Relaxed structures: I-42d CuAlS2(101) on 6H SiC(10-10)

3 cells of CuAlS2(101) on 2 of SiC(10-10), with [11-1] along [1-210]; the film is strained by +4.5% and −4.2% in the plane and −0.4% along its normal. The learned potential PET-MAD placed the film on the substrate, for up to three pairs of terminations. DFT then relaxed up to 6 Å on each side of the interface, with the rest of the substrate held and the rest of the film rigid, and the same atoms of each slab alone.

The interface (24 Al, 84 C, 24 Cu, 48 S and 84 Si atoms), relaxed in r2SCAN+rVV10:
264
Lattice="6.1485 0 0 0 15.0858 0 0 0 50.4" pbc="T T F"
Si 1.538 5.045 6.903
Si 4.612 5.045 6.903
C 1.537 11.921 6.926
C 4.611 11.921 6.926
C 1.533 6.829 7.042
C 4.607 6.829 7.042
Si 1.532 10.199 7.172
Si 4.606 10.199 7.172
Si 3.07 7.479 7.725
Si 6.144 7.479 7.725
C 3.069 9.378 7.758
C 6.144 9.378 7.758
C 0.001 1.846 7.937
C 3.075 1.846 7.937
Si 3.073 0.132 8.063
Si 6.147 0.132 8.063
Si 1.537 2.516 8.637
Si 4.612 2.516 8.637
Si 1.536 12.536 8.634
Si 4.611 12.536 8.634
C 1.538 4.379 8.706
C 4.613 4.379 8.706
C 1.537 14.413 8.665
C 4.611 14.413 8.665
Si 0.001 5.031 9.57
Si 3.075 5.031 9.57
C 3.073 6.912 9.582
C 6.147 6.912 9.582
Si 3.073 10.065 9.598
Si 6.147 10.065 9.598
C 3.073 11.944 9.575
C 6.148 11.944 9.575
Si 1.537 0.032 10.495
Si 4.611 0.032 10.495
C 1.537 1.903 10.485
C 4.611 1.903 10.485
Si 1.535 7.527 10.452
Si 4.609 7.527 10.452
C 1.536 9.428 10.455
C 4.61 9.428 10.455
Si -0.001 2.523 11.348
Si 3.074 2.523 11.348
Si 0 12.567 11.346
Si 3.074 12.567 11.346
C 0 14.45 11.345
C 3.074 14.45 11.345
C 0.001 4.409 11.354
C 3.075 4.409 11.354
Si 1.537 5.031 12.238
Si 4.611 5.031 12.238
C 1.537 6.916 12.238
C 4.611 6.916 12.238
Si 1.537 10.062 12.238
Si 4.611 10.062 12.238
C 1.537 11.948 12.238
C 4.611 11.948 12.238
Si 0 0.004 13.125
Si 3.074 0.004 13.125
C 0 1.895 13.125
C 3.074 1.895 13.125
Si 0 7.547 13.125
Si 3.074 7.547 13.125
C 0 9.438 13.125
C 3.074 9.438 13.125
Si 1.537 2.519 14.013
Si 4.611 2.519 14.013
C 1.537 4.405 14.013
C 4.611 4.405 14.013
Si 1.537 12.574 14.013
Si 4.611 12.574 14.013
C 1.537 14.459 14.013
C 4.611 14.459 14.013
Si 0 5.031 14.9
Si 3.074 5.031 14.9
C 0 6.916 14.9
C 3.074 6.916 14.9
Si 0 10.062 14.9
Si 3.074 10.062 14.9
C 0 11.948 14.9
C 3.074 11.948 14.9
Si 1.537 0.004 15.787
Si 4.611 0.004 15.787
C 1.537 1.895 15.787
C 4.611 1.895 15.787
Si 1.537 7.547 15.787
Si 4.611 7.547 15.787
C 1.537 9.438 15.787
C 4.611 9.438 15.787
Si 0 2.519 16.675
Si 3.074 2.519 16.675
C 0 4.405 16.675
C 3.074 4.405 16.675
Si 0 12.574 16.675
Si 3.074 12.574 16.675
C 0 14.459 16.675
C 3.074 14.459 16.675
Si 1.537 5.031 17.562
Si 4.611 5.031 17.562
C 1.537 6.916 17.562
C 4.611 6.916 17.562
Si 1.537 10.062 17.562
Si 4.611 10.062 17.562
C 1.537 11.948 17.562
C 4.611 11.948 17.562
Si 0 0.004 18.45
Si 3.074 0.004 18.45
C 0 1.895 18.45
C 3.074 1.895 18.45
Si 0 7.547 18.45
Si 3.074 7.547 18.45
C 0 9.438 18.45
C 3.074 9.438 18.45
Si 1.537 2.519 19.337
Si 4.611 2.519 19.337
C 1.537 4.405 19.337
C 4.611 4.405 19.337
Si 1.537 12.574 19.337
Si 4.611 12.574 19.337
C 1.537 14.459 19.337
C 4.611 14.459 19.337
Si 6.144 5.032 20.19
C 3.07 6.909 20.236
C 6.142 6.924 20.234
Si 3.069 10.059 20.219
Si 6.144 10.051 20.243
C 0.004 11.936 20.224
C 3.068 11.952 20.211
Si 3.081 5.025 20.258
Si 1.548 0.003 21.118
Si 4.615 0.001 21.113
C 1.552 1.892 21.131
C 4.617 1.888 21.117
Si 1.537 7.561 21.109
Si 4.597 7.555 21.117
C 1.558 9.446 21.119
C 4.578 9.438 21.122
C 6.14 4.403 21.899
Si 0.007 2.517 22.004
Si 3.093 2.542 22.018
Si 0.001 12.537 21.998
Si 3.074 12.565 21.967
C 0.009 14.417 21.978
C 3.081 14.469 22.046
C 3.095 4.417 22.082
C 4.605 11.911 22.836
Si 1.469 5.007 22.864
C 1.531 6.892 22.903
C 4.592 6.898 22.93
Si 1.533 10.019 22.942
Si 4.594 10.02 22.938
C 1.536 11.913 22.902
Si 4.71 5.018 22.954
Si 6.138 7.671 23.569
C 6.143 9.394 23.623
Si 0.005 15.03 23.729
Si 3.14 0.099 23.829
C 0.011 1.777 23.792
C 3.129 1.995 23.822
Si 3.049 7.502 23.802
C 3.045 9.382 23.908
C 0.882 4.307 24.448
Si 1.963 12.649 24.549
Si 4.288 12.626 24.499
Si 4.729 2.651 24.611
C 5.404 4.375 24.605
C 1.558 14.476 24.638
Si 1.502 2.576 24.681
C 4.662 14.426 24.687
S 2.873 6.318 25.642
Al 2.993 9.92 25.843
S 4.965 11.086 25.883
Al 0.537 5.256 26.059
S 1.319 14.868 26.397
Al 5.144 15.059 26.465
S 1.825 11.815 26.561
S 6.065 7.375 26.651
S 4.355 2.08 26.831
Al 1.943 2.058 27.029
Al 4.023 7.016 27.404
Al 5.95 11.938 27.662
S 1.064 4.023 27.931
S 3.015 8.961 27.921
S 4.914 13.828 28.291
Cu 0.888 8.338 28.494
Cu 5.105 3.517 28.613
S 1.871 0.764 29.14
S 4.002 5.509 29.119
Cu 2.82 13.857 29.12
S 6.068 10.401 29.251
Cu 1.859 5.024 29.827
Cu 3.871 10.016 29.793
Cu 5.989 0.034 29.877
S 4.956 2.036 30.383
S 0.869 7.025 30.383
S 2.877 12.022 30.403
Al 4.905 6.5 30.939
Al 2.858 1.528 30.986
Al 0.777 11.531 31.003
S 1.874 3.474 31.546
S 3.923 8.503 31.546
S 5.973 13.531 31.546
Al 5.913 3.041 32.158
Al 1.814 8.069 32.158
Al 3.864 13.098 32.158
S 4.934 5.024 32.682
S 0.835 10.053 32.682
S 2.884 15.081 32.682
Cu 2.8 4.549 33.361
Cu 4.849 9.578 33.361
Cu 0.75 14.606 33.361
S 5.934 1.558 33.878
S 1.835 6.586 33.878
S 3.884 11.615 33.878
Cu 3.814 1.007 34.533
Cu 5.863 6.036 34.533
Cu 1.764 11.064 34.533
S 2.858 3.038 35.089
S 4.908 8.067 35.089
S 0.809 13.096 35.089
Al 0.761 2.517 35.67
Al 2.811 7.545 35.67
Al 4.86 12.574 35.67
S 5.939 4.497 36.237
S 1.84 9.525 36.237
S 3.889 14.554 36.237
Al 3.83 4.063 36.849
Al 5.879 9.091 36.849
Al 1.78 14.12 36.849
S 0.801 1.018 37.373
S 2.85 6.046 37.373
S 4.9 11.075 37.373
Cu 4.815 0.543 38.052
Cu 0.716 5.572 38.052
Cu 2.766 10.6 38.052
S 3.85 2.58 38.569
S 5.9 7.609 38.569
S 1.801 12.637 38.569
Cu 1.726 2.034 39.239
Cu 3.776 7.063 39.239
Cu 5.825 12.092 39.239
S 0.762 4.06 39.766
S 2.811 9.089 39.766
S 4.861 14.117 39.766
Al 4.814 3.553 40.355
Al 0.715 8.582 40.355
Al 2.765 13.611 40.355
S 1.73 0.479 40.922
S 3.779 5.508 40.922
S 5.829 10.537 40.922
Al 1.689 5.001 41.632
Al 3.739 10.03 41.632
Al 5.788 15.059 41.632
S 4.67 1.963 41.993
S 0.571 6.991 41.993
S 2.62 12.02 41.993
Cu 2.432 2.107 42.319
Cu 4.481 7.136 42.319
Cu 0.382 12.165 42.319
Cu 0.118 2.951 42.956
Cu 2.167 7.979 42.956
Cu 4.217 13.008 42.956
S 1.896 3.904 43.55
S 3.946 8.932 43.55
S 5.995 13.961 43.55

The strained slab of I-42d CuAlS2(101) alone (24 Al, 24 Cu and 48 S atoms), relaxed in r2SCAN+rVV10:
96
Lattice="6.1485 0 0 0 15.0858 0 0 0 32" pbc="T T F"
S 1.067 0.886 7.067
S 3.116 5.915 7.067
S 5.166 10.943 7.067
S 4.123 2.445 8.12
S 0.024 7.474 8.12
S 2.074 12.503 8.12
Al 5.398 0.657 8.189
Al 1.299 5.686 8.189
Al 3.348 10.714 8.189
Al 2.064 1.921 8.738
Al 4.113 6.949 8.738
Al 0.015 11.978 8.738
S 0.968 3.864 9.394
S 3.017 8.893 9.395
S 5.067 13.921 9.394
Cu 4.941 3.468 10.018
Cu 0.843 8.497 10.018
Cu 2.892 13.525 10.018
S 2.016 0.512 10.548
S 4.066 5.541 10.548
S 6.115 10.57 10.548
Cu 1.923 4.987 11.148
Cu 3.973 10.016 11.148
Cu 6.022 15.045 11.148
S 5.046 1.982 11.773
S 0.947 7.01 11.773
S 2.997 12.039 11.773
Al 2.941 1.482 12.349
Al 4.99 6.511 12.349
Al 0.891 11.539 12.349
S 1.967 3.466 12.914
S 4.017 8.495 12.914
S 6.066 13.524 12.914
Al 6.007 3.033 13.526
Al 1.908 8.061 13.526
Al 3.958 13.09 13.526
S 5.027 5.016 14.051
S 0.928 10.045 14.051
S 2.978 15.073 14.051
Cu 2.893 4.541 14.73
Cu 4.943 9.57 14.73
Cu 0.844 14.598 14.73
S 6.027 1.55 15.246
S 1.928 6.578 15.246
S 3.978 11.607 15.246
Cu 3.908 0.999 15.901
Cu 5.957 6.028 15.901
Cu 1.858 11.056 15.901
S 2.952 3.031 16.458
S 5.001 8.059 16.458
S 0.902 13.088 16.458
Al 0.855 2.509 17.038
Al 2.904 7.537 17.038
Al 4.954 12.566 17.038
S 6.032 4.489 17.605
S 1.933 9.517 17.605
S 3.983 14.546 17.605
Al 3.923 4.055 18.217
Al 5.973 9.084 18.217
Al 1.874 14.112 18.217
S 0.894 1.01 18.741
S 2.944 6.039 18.741
S 4.993 11.067 18.741
Cu 4.909 0.535 19.421
Cu 0.81 5.564 19.421
Cu 2.859 10.592 19.421
S 3.944 2.572 19.937
S 5.993 7.601 19.937
S 1.894 12.629 19.937
Cu 1.82 2.027 20.607
Cu 3.869 7.055 20.607
Cu 5.919 12.084 20.607
S 0.856 4.052 21.135
S 2.905 9.081 21.135
S 4.954 14.11 21.135
Al 4.908 3.546 21.724
Al 0.809 8.574 21.724
Al 2.858 13.603 21.724
S 1.823 0.471 22.291
S 3.873 5.5 22.291
S 5.922 10.529 22.291
Al 1.783 4.993 23
Al 3.832 10.022 23
Al 5.882 15.051 23
S 4.763 1.955 23.362
S 0.664 6.983 23.362
S 2.714 12.012 23.362
Cu 2.525 2.099 23.688
Cu 4.575 7.128 23.688
Cu 0.476 12.157 23.688
Cu 0.211 2.943 24.325
Cu 2.261 7.971 24.325
Cu 4.311 13 24.325
S 1.99 3.896 24.918
S 4.039 8.924 24.918
S 6.089 13.953 24.918

The interface (24 Al, 84 C, 24 Cu, 48 S and 84 Si atoms), relaxed in r2SCAN+rVV10:
264
Lattice="6.1485 0 0 0 15.0858 0 0 0 50.4" pbc="T T F"
C 1.539 1.813 6.706
C 4.613 1.813 6.706
Si 1.536 0.103 6.777
Si 4.611 0.103 6.777
Si 0 2.552 7.349
Si 3.075 2.552 7.349
C 0.001 14.342 7.36
C 3.075 14.342 7.36
Si 3.072 12.49 7.457
Si 6.147 12.49 7.457
C 3.072 4.348 7.582
C 6.146 4.348 7.582
Si 1.535 5.103 8.196
Si 4.609 5.103 8.196
C 1.536 11.892 8.328
C 4.61 11.892 8.328
C 1.534 6.904 8.45
C 4.608 6.904 8.45
Si 1.535 10.034 8.47
Si 4.609 10.034 8.47
Si 0.001 0.03 9.242
Si 3.075 0.03 9.242
C 0.002 1.878 9.23
C 3.076 1.878 9.23
Si 3.071 7.5 9.167
Si 6.146 7.5 9.167
C 3.072 9.418 9.241
C 6.146 9.418 9.241
Si 1.538 2.534 10.087
Si 4.612 2.534 10.087
C 1.538 4.403 10.111
C 4.612 4.403 10.111
Si 1.536 12.566 10.127
Si 4.611 12.566 10.127
C 1.538 14.433 10.083
C 4.612 14.433 10.083
Si 0 5.029 10.97
Si 3.074 5.029 10.97
C 3.073 6.921 11.015
C 6.148 6.921 11.015
Si 3.073 10.047 11.035
Si 6.147 10.047 11.035
C -0.001 11.932 10.989
C 3.074 11.932 10.989
Si 1.537 0.019 11.886
Si 4.612 0.019 11.886
C 1.537 1.891 11.882
C 4.612 1.891 11.882
Si 1.536 7.52 11.875
Si 4.61 7.52 11.875
C 1.536 9.431 11.884
C 4.61 9.431 11.884
Si 0 2.519 12.768
Si 3.074 2.519 12.768
C 0 4.405 12.768
C 3.074 4.405 12.768
Si 0 12.574 12.768
Si 3.074 12.574 12.768
C 0 14.459 12.768
C 3.074 14.459 12.768
Si 1.537 5.031 13.655
Si 4.611 5.031 13.655
C 1.537 6.916 13.655
C 4.611 6.916 13.655
Si 1.537 10.062 13.655
Si 4.611 10.062 13.655
C 1.537 11.948 13.655
C 4.611 11.948 13.655
Si 0 0.004 14.543
Si 3.074 0.004 14.543
C 0 1.895 14.543
C 3.074 1.895 14.543
Si 0 7.547 14.543
Si 3.074 7.547 14.543
C 0 9.438 14.543
C 3.074 9.438 14.543
Si 1.537 2.519 15.43
Si 4.611 2.519 15.43
C 1.537 4.405 15.43
C 4.611 4.405 15.43
Si 1.537 12.574 15.43
Si 4.611 12.574 15.43
C 1.537 14.459 15.43
C 4.611 14.459 15.43
Si 0 5.031 16.318
Si 3.074 5.031 16.318
C 0 6.916 16.318
C 3.074 6.916 16.318
Si 0 10.062 16.318
Si 3.074 10.062 16.318
C 0 11.948 16.318
C 3.074 11.948 16.318
Si 1.537 0.004 17.205
Si 4.611 0.004 17.205
C 1.537 1.895 17.205
C 4.611 1.895 17.205
Si 1.537 7.547 17.205
Si 4.611 7.547 17.205
C 1.537 9.438 17.205
C 4.611 9.438 17.205
Si 0 2.519 18.093
Si 3.074 2.519 18.093
C 0 4.405 18.093
C 3.074 4.405 18.093
Si 0 12.574 18.093
Si 3.074 12.574 18.093
C 0 14.459 18.093
C 3.074 14.459 18.093
Si 1.537 5.031 18.98
Si 4.611 5.031 18.98
C 1.537 6.916 18.98
C 4.611 6.916 18.98
Si 1.537 10.062 18.98
Si 4.611 10.062 18.98
C 1.537 11.948 18.98
C 4.611 11.948 18.98
C 0.002 9.429 19.85
C 3.07 1.893 19.883
C 6.145 1.89 19.882
Si 3.075 7.564 19.855
Si 6.147 7.551 19.857
C 3.075 9.444 19.858
Si 3.074 15.077 19.881
Si 6.147 15.075 19.887
C 1.519 4.396 20.749
Si 1.534 2.508 20.771
Si 4.605 2.507 20.766
C 4.607 4.396 20.75
Si 1.548 12.579 20.774
Si 4.619 12.578 20.777
C 1.543 14.464 20.757
C 4.605 14.463 20.76
Si 3.06 5.034 21.594
Si 6.136 5.024 21.638
C 3.074 6.913 21.629
C 6.145 6.9 21.643
Si 0.007 10.07 21.621
Si 3.084 10.085 21.637
C 0.02 11.939 21.641
C 3.08 11.965 21.679
Si 1.538 7.556 22.491
Si 4.609 7.554 22.505
C 1.542 9.441 22.491
C 4.624 9.436 22.488
C 1.537 1.872 22.584
C 4.603 1.875 22.563
Si 1.533 15.055 22.591
Si 4.61 15.058 22.593
C 3.038 4.386 23.324
C 6.146 14.423 23.325
Si 6.139 2.467 23.373
C 6.112 4.337 23.447
Si 6.135 12.604 23.441
C 3.071 14.491 23.442
Si 3.076 2.491 23.476
Si 3.134 12.628 23.508
Si 1.544 4.942 24.274
Si 4.521 4.907 24.325
C 1.539 6.819 24.29
C 4.599 6.805 24.324
Si 1.569 10.066 24.289
Si 4.603 10.122 24.282
C 1.561 11.946 24.321
C 4.65 11.968 24.316
Si 0 7.58 24.936
Si 3.07 7.583 25.039
C 0 9.352 24.994
C 3.088 9.389 24.99
Cu 2.944 0.251 25.191
S 5.857 1.871 25.599
Cu 3.722 3.044 25.832
S 1.437 12.684 26.015
Cu 0 4.079 26.05
Cu 5.244 12.726 26.074
Cu 0.4 9.194 26.846
Cu 3.819 9.414 26.865
S 2.96 7.358 27.153
S 2.685 1.072 27.266
S 0.243 5.793 27.413
Al 0.495 1.311 27.698
S 4.485 11.288 27.699
Al 2.265 11.632 27.87
Al 4.407 6.229 28.332
S 5.566 14.47 28.269
S 3.45 4.223 28.551
S 1.327 9.703 28.766
Al 3.518 14.963 29.038
Al 1.358 4.713 29.108
Al 5.32 9.982 29.32
S 0.353 2.721 29.535
S 2.395 13.066 29.647
S 4.472 7.935 29.864
Cu 0.237 13.522 30.241
Cu 4.414 3.255 30.392
Cu 2.286 8.295 30.397
S 1.333 6.233 30.835
S 3.406 1.251 30.864
S 5.448 11.479 30.991
Cu 1.254 1.825 31.545
Cu 5.353 6.854 31.545
Cu 3.304 11.882 31.545
S 4.398 4.822 32.101
S 2.348 9.851 32.101
S 0.299 14.879 32.101
Al 4.35 0.315 32.682
Al 2.301 5.344 32.682
Al 0.251 10.373 32.682
S 1.33 3.364 33.248
S 5.429 8.393 33.248
S 3.379 13.421 33.248
Al 5.37 3.798 33.86
Al 3.32 8.826 33.86
Al 1.271 13.855 33.86
S 4.39 1.814 34.385
S 2.34 6.843 34.385
S 0.291 11.871 34.385
Cu 2.256 2.289 35.064
Cu 0.206 7.318 35.064
Cu 4.305 12.346 35.064
S 1.291 0.252 35.58
S 5.39 5.281 35.58
S 3.34 10.309 35.58
Cu 5.32 0.803 36.235
Cu 3.27 5.831 36.235
Cu 1.221 10.86 36.235
S 2.314 3.8 36.792
S 0.265 8.828 36.792
S 4.364 13.857 36.792
Al 0.217 4.322 37.372
Al 4.316 9.35 37.372
Al 2.267 14.379 37.372
S 5.395 2.342 37.939
S 3.345 7.37 37.939
S 1.296 12.399 37.939
Al 3.286 2.775 38.551
Al 1.237 7.804 38.551
Al 5.336 12.833 38.551
S 2.29 0.799 39.067
S 0.241 5.827 39.067
S 4.34 10.856 39.067
Cu 0.165 1.212 39.831
Cu 4.264 6.241 39.831
Cu 2.214 11.269 39.831
S 3.233 4.235 40.271
S 1.183 9.263 40.271
S 5.282 14.292 40.271
Cu 1.108 4.927 41.001
Cu 5.207 9.956 41.001
Cu 3.158 14.984 41.001
S 0.144 2.848 41.426
S 4.243 7.876 41.426
S 2.193 12.905 41.426
Al 4.154 3.255 42.123
Al 2.105 8.284 42.123
Al 0.055 13.312 42.123
Al 1.143 1.212 42.54
Al 5.242 6.241 42.54
Al 3.193 11.269 42.54
S 3.306 1.294 42.801
S 1.257 6.322 42.801
S 5.356 11.351 42.801
S 4.217 4.757 43.726
S 2.167 9.786 43.726
S 0.118 14.815 43.726

The strained slab of I-42d CuAlS2(101) alone (24 Al, 24 Cu and 48 S atoms), relaxed in r2SCAN+rVV10:
96
Lattice="6.1485 0 0 0 15.0858 0 0 0 32" pbc="T T F"
S 5.59 2.153 7.106
S 3.54 7.182 7.106
S 1.491 12.21 7.106
Cu 0.008 4.121 7.665
Cu 4.107 9.15 7.665
Cu 2.057 14.178 7.665
Cu 3.881 2.818 8.363
Cu 1.831 7.847 8.363
Cu 5.931 12.876 8.363
S 2.462 0.979 8.612
S 0.412 6.008 8.612
S 4.511 11.036 8.612
Al 0.283 1.478 9.041
Al 4.382 6.506 9.041
Al 2.333 11.535 9.041
S 3.437 4.507 9.723
S 1.387 9.536 9.723
S 5.486 14.564 9.723
Al 1.31 4.859 10.352
Al 5.409 9.888 10.352
Al 3.359 14.917 10.352
S 0.359 2.869 10.867
S 4.458 7.898 10.867
S 2.409 12.926 10.867
Cu 4.359 3.349 11.499
Cu 2.31 8.378 11.499
Cu 0.261 13.406 11.499
S 3.397 1.315 12.067
S 1.348 6.343 12.067
S 5.447 11.372 12.067
Cu 1.257 1.842 12.712
Cu 5.356 6.87 12.712
Cu 3.306 11.899 12.712
S 4.4 4.839 13.268
S 2.351 9.867 13.268
S 0.301 14.896 13.268
Al 4.353 0.332 13.849
Al 2.303 5.361 13.849
Al 0.254 10.389 13.849
S 1.332 3.381 14.415
S 5.431 8.409 14.415
S 3.382 13.438 14.415
Al 5.372 3.814 15.027
Al 3.322 8.843 15.027
Al 1.273 13.871 15.027
S 4.392 1.831 15.552
S 2.343 6.859 15.552
S 0.293 11.888 15.552
Cu 2.258 2.306 16.231
Cu 0.209 7.334 16.231
Cu 4.308 12.363 16.231
S 1.293 0.269 16.748
S 5.392 5.297 16.748
S 3.343 10.326 16.748
Cu 5.322 0.819 17.402
Cu 3.272 5.848 17.402
Cu 1.223 10.876 17.402
S 2.317 3.816 17.959
S 0.267 8.845 17.959
S 4.366 13.873 17.959
Al 0.22 4.338 18.54
Al 4.319 9.367 18.54
Al 2.269 14.395 18.54
S 5.397 2.358 19.106
S 3.348 7.387 19.106
S 1.298 12.415 19.106
Al 3.288 2.792 19.718
Al 1.239 7.821 19.718
Al 5.338 12.849 19.718
S 2.292 0.815 20.234
S 0.243 5.844 20.234
S 4.342 10.872 20.234
Cu 0.167 1.229 20.998
Cu 4.266 6.257 20.998
Cu 2.217 11.286 20.998
S 3.235 4.251 21.438
S 1.186 9.28 21.438
S 5.285 14.309 21.438
Cu 1.111 4.944 22.168
Cu 5.21 9.972 22.168
Cu 3.16 15.001 22.168
S 0.146 2.864 22.593
S 4.245 7.893 22.593
S 2.195 12.921 22.593
Al 4.157 3.272 23.29
Al 2.107 8.3 23.29
Al 0.058 13.329 23.29
Al 1.145 1.228 23.707
Al 5.245 6.257 23.707
Al 3.195 11.286 23.707
S 3.308 1.31 23.968
S 1.259 6.339 23.968
S 5.358 11.367 23.968
S 4.219 4.774 24.893
S 2.17 9.803 24.893
S 0.12 14.831 24.893

The interface (24 Al, 84 C, 24 Cu, 48 S and 84 Si atoms), relaxed in r2SCAN+rVV10:
264
Lattice="6.1485 0 0 0 15.0858 0 0 0 50.4" pbc="T T F"
C 1.539 1.813 6.896
C 4.613 1.813 6.896
Si 1.536 0.103 6.967
Si 4.611 0.103 6.967
Si 0 2.552 7.538
Si 3.075 2.552 7.538
C 0.001 14.342 7.549
C 3.075 14.342 7.549
Si 3.072 12.49 7.647
Si 6.147 12.49 7.647
C 3.072 4.348 7.772
C 6.146 4.348 7.772
Si 1.535 5.103 8.385
Si 4.609 5.103 8.385
C 1.536 11.892 8.518
C 4.61 11.892 8.518
C 1.534 6.904 8.639
C 4.608 6.904 8.639
Si 1.535 10.034 8.659
Si 4.609 10.034 8.659
Si 0.001 0.03 9.431
Si 3.075 0.03 9.431
C 0.002 1.878 9.42
C 3.076 1.878 9.42
Si 3.071 7.5 9.357
Si 6.146 7.5 9.357
C 3.072 9.418 9.431
C 6.146 9.418 9.431
Si 1.538 2.534 10.276
Si 4.612 2.534 10.276
C 1.538 4.403 10.301
C 4.612 4.403 10.301
Si 1.536 12.566 10.317
Si 4.611 12.566 10.317
C 1.538 14.433 10.272
C 4.612 14.433 10.272
Si 0 5.029 11.16
Si 3.074 5.029 11.16
C 3.073 6.921 11.205
C 6.148 6.921 11.205
Si 3.073 10.047 11.224
Si 6.147 10.047 11.224
C -0.001 11.932 11.178
C 3.074 11.932 11.178
Si 1.537 0.019 12.075
Si 4.612 0.019 12.075
C 1.537 1.891 12.072
C 4.612 1.891 12.072
Si 1.536 7.52 12.065
Si 4.61 7.52 12.065
C 1.536 9.431 12.073
C 4.61 9.431 12.073
Si 0 2.519 12.957
Si 3.074 2.519 12.957
C 0 4.405 12.957
C 3.074 4.405 12.957
Si 0 12.574 12.957
Si 3.074 12.574 12.957
C 0 14.459 12.957
C 3.074 14.459 12.957
Si 1.537 5.031 13.845
Si 4.611 5.031 13.845
C 1.537 6.916 13.845
C 4.611 6.916 13.845
Si 1.537 10.062 13.845
Si 4.611 10.062 13.845
C 1.537 11.948 13.845
C 4.611 11.948 13.845
Si 0 0.004 14.732
Si 3.074 0.004 14.732
C 0 1.895 14.732
C 3.074 1.895 14.732
Si 0 7.547 14.732
Si 3.074 7.547 14.732
C 0 9.438 14.732
C 3.074 9.438 14.732
Si 1.537 2.519 15.62
Si 4.611 2.519 15.62
C 1.537 4.405 15.62
C 4.611 4.405 15.62
Si 1.537 12.574 15.62
Si 4.611 12.574 15.62
C 1.537 14.459 15.62
C 4.611 14.459 15.62
Si 0 5.031 16.507
Si 3.074 5.031 16.507
C 0 6.916 16.507
C 3.074 6.916 16.507
Si 0 10.062 16.507
Si 3.074 10.062 16.507
C 0 11.948 16.507
C 3.074 11.948 16.507
Si 1.537 0.004 17.395
Si 4.611 0.004 17.395
C 1.537 1.895 17.395
C 4.611 1.895 17.395
Si 1.537 7.547 17.395
Si 4.611 7.547 17.395
C 1.537 9.438 17.395
C 4.611 9.438 17.395
Si 0 2.519 18.282
Si 3.074 2.519 18.282
C 0 4.405 18.282
C 3.074 4.405 18.282
Si 0 12.574 18.282
Si 3.074 12.574 18.282
C 0 14.459 18.282
C 3.074 14.459 18.282
Si 1.537 5.031 19.17
Si 4.611 5.031 19.17
C 1.537 6.916 19.17
C 4.611 6.916 19.17
Si 1.537 10.062 19.17
Si 4.611 10.062 19.17
C 1.537 11.948 19.17
C 4.611 11.948 19.17
Si 6.148 7.55 20.032
Si 3.071 7.553 20.044
C 0.003 9.431 20.033
C -0.001 1.886 20.08
C 3.07 1.882 20.066
C 3.077 9.443 20.055
Si 0.006 15.069 20.086
Si 3.062 15.068 20.075
Si 1.542 2.505 20.949
Si 4.602 2.51 20.938
C 1.548 4.389 20.948
C 4.617 4.393 20.944
C 4.599 14.459 20.937
Si 1.533 12.581 20.966
Si 4.6 12.573 20.969
C 1.543 14.468 21.009
Si 0.008 5.029 21.81
Si 3.088 5.035 21.808
C 3.058 6.908 21.812
C 6.143 6.904 21.786
Si 0.008 10.08 21.789
Si 3.087 10.084 21.83
C 0.002 11.944 21.827
C 3.049 11.964 21.89
Si 4.609 7.545 22.658
Si 1.51 7.571 22.668
C 1.538 9.446 22.666
C 4.645 9.42 22.665
Si 4.628 15.024 22.735
C 1.542 1.874 22.785
C 4.6 1.878 22.754
Si 1.517 15.041 22.89
Si 3.068 2.576 23.512
Si 0.001 2.52 23.583
C 0.025 4.386 23.589
C 3.1 4.407 23.626
Si 6.1 12.616 23.616
C 6.09 14.43 23.629
Si 3.074 12.599 23.724
C 3.128 14.48 23.731
Si 1.549 5.105 24.402
C 4.589 6.922 24.4
C 1.476 6.954 24.427
Si 1.538 10.043 24.436
Si 4.686 10.052 24.427
C 4.615 11.901 24.444
Si 4.653 5.041 24.528
C 1.46 11.925 24.561
C 3.123 9.446 25.234
Si 3.047 7.545 25.312
Si 6.066 7.586 25.311
C 0.067 9.42 25.422
Al 4.105 15.072 25.453
S 5.805 1.731 25.585
S 2.965 1.847 26.38
S 1.682 4.665 26.449
Al 4.778 12.075 26.364
S 0.986 12.318 26.381
Al 5.57 4.598 26.78
S 3.4 10.249 26.866
Al 0.886 10.017 27.224
Al 1.008 1.688 27.438
S 5.438 6.842 27.373
Al 2.962 6.659 27.523
S 4.205 13.903 27.478
Cu 3.746 2.706 28.422
S 5.96 3.268 28.525
Cu 2.264 13.242 28.529
S 1.878 8.376 28.565
S 5.409 10.395 29.047
S 1.052 0.025 29.058
S 3.133 5.021 29.178
Cu 5.802 8.164 29.215
Cu 1.063 4.54 29.946
Cu 3.381 9.541 29.854
Cu 5.123 14.554 29.855
S 2.235 11.639 30.311
S 4.054 1.441 30.413
S 6.132 6.419 30.594
Al 1.966 0.922 30.967
Al 4.011 5.96 31.03
Al 0.14 11.062 30.988
S 1.083 2.945 31.582
S 3.132 7.974 31.582
S 5.181 13.002 31.582
Al 5.122 2.512 32.194
Al 1.023 7.54 32.194
Al 3.073 12.569 32.194
S 4.143 4.495 32.718
S 0.043 9.524 32.718
S 2.093 14.552 32.718
Cu 2.009 4.02 33.398
Cu 4.058 9.049 33.398
Cu 6.108 14.078 33.398
S 5.143 1.029 33.914
S 1.044 6.057 33.914
S 3.093 11.086 33.914
Cu 3.023 0.478 34.569
Cu 5.072 5.507 34.569
Cu 0.973 10.535 34.569
S 2.067 2.51 35.126
S 4.117 7.538 35.126
S 0.018 12.567 35.126
Al 6.119 1.988 35.706
Al 2.02 7.016 35.706
Al 4.069 12.045 35.706
S 5.148 3.968 36.273
S 1.049 8.996 36.273
S 3.098 14.025 36.273
Al 3.039 3.534 36.885
Al 5.088 8.563 36.885
Al 0.989 13.591 36.885
S 0.01 0.489 37.409
S 2.059 5.518 37.409
S 4.109 10.546 37.409
Cu 4.024 0.014 38.088
Cu 6.074 5.043 38.088
Cu 1.975 10.071 38.088
S 3.059 2.051 38.605
S 5.109 7.08 38.605
S 1.01 12.108 38.605
Cu 0.935 1.506 39.275
Cu 2.985 6.534 39.275
Cu 5.034 11.563 39.275
S 6.119 3.531 39.803
S 2.02 8.56 39.803
S 4.07 13.588 39.803
Al 4.023 3.024 40.392
Al 6.072 8.053 40.392
Al 1.974 13.082 40.392
S 2.988 4.979 40.959
S 5.037 10.008 40.959
S 0.938 15.036 40.959
Al 0.898 4.472 41.668
Al 2.948 9.501 41.668
Al 4.997 14.53 41.668
S 3.878 1.434 42.03
S 5.928 6.462 42.03
S 1.829 11.491 42.03
Cu 1.64 1.578 42.356
Cu 3.69 6.607 42.356
Cu 5.739 11.636 42.356
Cu 5.475 2.422 42.992
Cu 1.376 7.45 42.992
Cu 3.426 12.479 42.992
S 1.105 3.374 43.586
S 3.155 8.403 43.586
S 5.204 13.432 43.586
